Relaxed surfaces of MoMn (Cmme)

Miller indices refer to the conventional cell with roughly a = 3.2 Å, b = 4.3 Å, c = 8.6 Å. A slab's termination, or an adsorbate's site, needn't be the most stable one. Unless it was free, the lattice is the bulk crystal's, which may come from another functional.

A (001) slab (8 Mn and 8 Mo atoms), relaxed in r2SCAN with the first 6 atoms held:
16
Lattice="3.1421 0 0 0 4.3542 0 0 0 30.087" pbc="T T F"
Mo 0 1.089 13.944
Mo 1.571 3.266 13.944
Mn 1.571 1.089 16.143
Mn 0 3.266 16.143
Mn 0 1.089 18.366
Mn 1.571 3.266 18.366
Mn 1.571 1.089 7.432
Mn 0 3.266 7.432
Mn 0 1.089 9.523
Mn 1.571 3.266 9.523
Mo 1.571 1.089 11.714
Mo 0 3.266 11.714
Mo 1.571 1.089 20.583
Mo 0 3.266 20.583
Mo 0 1.089 22.723
Mo 1.571 3.266 22.723

A (001) slab (8 Mn and 8 Mo atoms), relaxed in r2SCAN:
16
Lattice="3.1421 0 0 0 4.3542 0 0 0 30.0625" pbc="T T F"
Mn 0 1.089 7.31
Mn 1.571 3.266 7.31
Mo 1.571 1.089 9.488
Mo 0 3.266 9.488
Mo 0 1.089 11.721
Mo 1.571 3.266 11.721
Mn 1.571 1.089 13.923
Mn 0 3.266 13.923
Mn 0 1.089 16.139
Mn 1.571 3.266 16.139
Mo 1.571 1.089 18.342
Mo 0 3.266 18.342
Mo 0 1.089 20.575
Mo 1.571 3.266 20.575
Mn 1.571 1.089 22.753
Mn 0 3.266 22.753

A (112) slab (20 Mn and 20 Mo atoms), relaxed in r2SCAN:
40
Lattice="5.3695 0 0 -1.6921 10.2148 0 0 0 23.4224" pbc="T T F"
Mn 1.794 5.134 7.321
Mn 4.478 5.134 7.321
Mn 0.871 2.519 7.392
Mn 3.556 2.519 7.392
Mo 0.118 7.714 7.364
Mo 2.803 7.714 7.364
Mo 0.931 10.163 7.394
Mo 3.615 10.163 7.394
Mn 1.825 1.283 9.527
Mn 4.51 1.283 9.527
Mn -0.045 3.878 9.474
Mn 2.64 3.878 9.474
Mo 0.89 6.412 9.496
Mo 3.575 6.412 9.496
Mo -0.858 8.976 9.53
Mo 1.827 8.976 9.53
Mn 0.805 2.577 11.666
Mn 3.489 2.577 11.666
Mo 1.721 5.11 11.689
Mo 4.406 5.11 11.689
Mo -0.029 7.693 11.734
Mo 2.656 7.693 11.734
Mn 2.58 0.011 11.756
Mn 5.264 0.011 11.756
Mn 1.559 1.305 13.896
Mn 4.244 1.305 13.896
Mo -0.135 3.827 13.892
Mo 2.55 3.827 13.892
Mo 0.802 6.391 13.926
Mo 3.486 6.391 13.926
Mn -0.948 8.925 13.949
Mn 1.737 8.925 13.949
Mn 2.513 0.069 16.03
Mn 5.198 0.069 16.03
Mo 0.761 2.64 16.029
Mo 3.446 2.64 16.029
Mo 1.574 5.089 16.059
Mo 4.259 5.089 16.059
Mn -0.101 7.669 16.102
Mn 2.583 7.669 16.102

A (010) slab (12 Mn and 12 Mo atoms), relaxed in r2SCAN:
24
Lattice="3.1421 0 0 0 8.8529 0 0 0 25.4655" pbc="T T F"
Mn 0 3.271 7.28
Mn 1.571 5.579 7.281
Mo 1.571 1.016 7.352
Mo 0 7.835 7.353
Mo 0 1.118 9.467
Mn 1.571 3.333 9.46
Mn 0 5.518 9.461
Mo 1.571 7.734 9.468
Mo 1.571 1.121 11.649
Mn 0 3.313 11.638
Mn 1.571 5.539 11.639
Mo 0 7.731 11.649
Mo 0 1.122 13.816
Mn 1.571 3.314 13.827
Mn 0 5.54 13.828
Mo 1.571 7.732 13.816
Mo 1.571 1.119 15.998
Mn 0 3.335 16.005
Mn 1.571 5.52 16.005
Mo 0 7.735 15.998
Mo 0 1.018 18.113
Mo 1.571 7.837 18.113
Mn 1.571 3.274 18.184
Mn 0 5.582 18.185

A (110) slab (20 Mn and 20 Mo atoms), relaxed in r2SCAN:
40
Lattice="5.3695 0 0 0 8.8529 0 0 0 26.0459" pbc="T T F"
Mn 1.882 5.488 7.436
Mn 4.566 5.488 7.436
Mo 1.787 1.028 7.458
Mo 4.472 1.028 7.458
Mn 0.834 3.291 8.534
Mn 3.519 3.291 8.534
Mo 0.919 7.72 8.528
Mo 3.604 7.72 8.528
Mo 2.589 1.103 9.825
Mo 5.273 1.103 9.825
Mn 2.679 5.519 9.9
Mn 5.364 5.519 9.9
Mn 1.679 3.303 11.097
Mn 4.364 3.303 11.097
Mo 1.727 7.736 11.102
Mo 4.412 7.736 11.102
Mo 0.798 1.115 12.39
Mo 3.483 1.115 12.39
Mn 0.828 5.539 12.418
Mn 3.512 5.539 12.418
Mn 2.557 3.314 13.628
Mn 5.241 3.314 13.628
Mo 2.586 7.737 13.656
Mo 5.271 7.737 13.656
Mo 1.657 1.117 14.943
Mo 4.342 1.117 14.943
Mn 1.705 5.55 14.949
Mn 4.39 5.55 14.949
Mn 0.705 3.334 16.146
Mn 3.39 3.334 16.146
Mo 0.796 7.75 16.221
Mo 3.48 7.75 16.221
Mo 2.465 1.132 17.518
Mo 5.15 1.132 17.518
Mn 2.55 5.562 17.512
Mn 5.235 5.562 17.512
Mn 1.503 3.365 18.609
Mn 4.187 3.365 18.609
Mo 1.597 7.824 18.588
Mo 4.282 7.824 18.588

A (111) slab (20 Mn and 20 Mo atoms), relaxed in r2SCAN:
40
Lattice="5.3695 0 0 1.8387 9.2123 0 0 0 26.2136" pbc="T T F"
Mn 2.78 3.665 7.463
Mn 5.465 3.665 7.463
Mo 1.784 1.221 8.034
Mo 4.469 1.221 8.034
Mo 2.789 8.031 8.552
Mo 5.474 8.031 8.552
Mn 1.748 5.532 9.101
Mn 4.433 5.532 9.101
Mn 0.956 3.03 9.833
Mn 3.641 3.03 9.833
Mo 2.657 0.564 10.369
Mo 5.342 0.564 10.369
Mo 3.556 7.283 10.938
Mo 6.241 7.283 10.938
Mn 2.624 4.828 11.533
Mn 5.309 4.828 11.533
Mn 1.765 2.306 12.247
Mn 4.449 2.306 12.247
Mo 2.656 9.056 12.818
Mo 5.34 9.056 12.818
Mo 1.721 6.55 13.396
Mo 4.406 6.55 13.396
Mn 3.458 4.087 13.967
Mn 6.143 4.087 13.967
Mn 2.599 1.566 14.68
Mn 5.284 1.566 14.68
Mo 3.506 8.323 15.275
Mo 6.191 8.323 15.275
Mo 2.565 5.83 15.844
Mo 5.25 5.83 15.844
Mn 1.582 3.363 16.381
Mn 4.267 3.363 16.381
Mn 0.79 0.861 17.113
Mn 3.475 0.861 17.113
Mo 1.588 7.575 17.661
Mo 4.273 7.575 17.661
Mo 3.439 5.172 18.179
Mo 6.123 5.172 18.179
Mn 2.443 2.729 18.75
Mn 5.128 2.729 18.75

A (113) slab (24 Mn and 24 Mo atoms), relaxed in r2SCAN with the first 20 atoms held:
48
Lattice="5.3695 0 0 0.1466 11.6963 0 0 0 25.6786" pbc="T T F"
Mo 0.956 9.627 10.674
Mo 3.641 9.627 10.674
Mn 1.729 0.427 11.147
Mn 4.414 0.427 11.147
Mn 2.648 2.943 11.636
Mn 5.333 2.943 11.636
Mo 0.883 5.44 12.109
Mo 3.567 5.44 12.109
Mo 1.802 7.962 12.603
Mo 4.487 7.962 12.603
Mn 2.721 10.459 13.076
Mn 5.406 10.459 13.076
Mn 0.809 1.278 13.564
Mn 3.494 1.278 13.564
Mo 1.729 3.775 14.037
Mo 4.414 3.775 14.037
Mo 2.648 6.297 14.532
Mo 5.333 6.297 14.532
Mn 0.883 8.793 15.004
Mn 3.567 8.793 15.004
Mn 2.562 3.751 7.449
Mn 5.247 3.751 7.449
Mn 0.908 6.255 7.822
Mn 3.593 6.255 7.822
Mo 1.927 8.785 8.317
Mo 4.612 8.785 8.317
Mo 2.75 11.203 8.803
Mo 5.435 11.203 8.803
Mn 0.919 2.039 9.22
Mn 3.604 2.039 9.22
Mn 1.763 4.614 9.741
Mn 4.448 4.614 9.741
Mo 2.705 7.114 10.183
Mo 5.39 7.114 10.183
Mn 1.754 11.315 15.469
Mn 4.438 11.315 15.469
Mo 2.568 2.107 15.954
Mo 5.252 2.107 15.954
Mo 0.798 4.633 16.478
Mo 3.483 4.633 16.478
Mn 1.766 7.16 16.891
Mn 4.451 7.16 16.891
Mn 2.722 9.698 17.354
Mn 5.407 9.698 17.354
Mo 0.851 0.495 17.829
Mo 3.535 0.495 17.829
Mo 1.657 2.87 18.216
Mo 4.342 2.87 18.216

A (100) slab (16 Mn and 16 Mo atoms), relaxed in r2SCAN:
32
Lattice="4.3542 0 0 0 8.8529 0 0 0 25.5775" pbc="T T F"
Mn 1.089 3.342 7.305
Mn 3.266 5.51 7.305
Mo 3.266 0.89 7.411
Mo 1.089 7.963 7.411
Mo 1.089 1.121 8.834
Mn 3.266 3.29 8.807
Mn 1.089 5.563 8.807
Mo 3.266 7.732 8.834
Mo 3.266 1.111 10.449
Mn 1.089 3.338 10.419
Mn 3.266 5.515 10.419
Mo 1.089 7.742 10.449
Mo 1.089 1.123 11.997
Mn 3.266 3.32 12.01
Mn 1.089 5.533 12.01
Mo 3.266 7.73 11.997
Mo 3.266 1.123 13.58
Mn 1.089 3.32 13.568
Mn 3.266 5.533 13.568
Mo 1.089 7.73 13.58
Mo 1.089 1.111 15.129
Mo 3.266 7.742 15.129
Mn 3.266 3.338 15.159
Mn 1.089 5.515 15.159
Mo 3.266 1.121 16.744
Mo 1.089 7.732 16.744
Mn 1.089 3.29 16.771
Mn 3.266 5.563 16.771
Mo 1.089 0.89 18.166
Mo 3.266 7.962 18.166
Mn 3.266 3.343 18.273
Mn 1.089 5.51 18.273
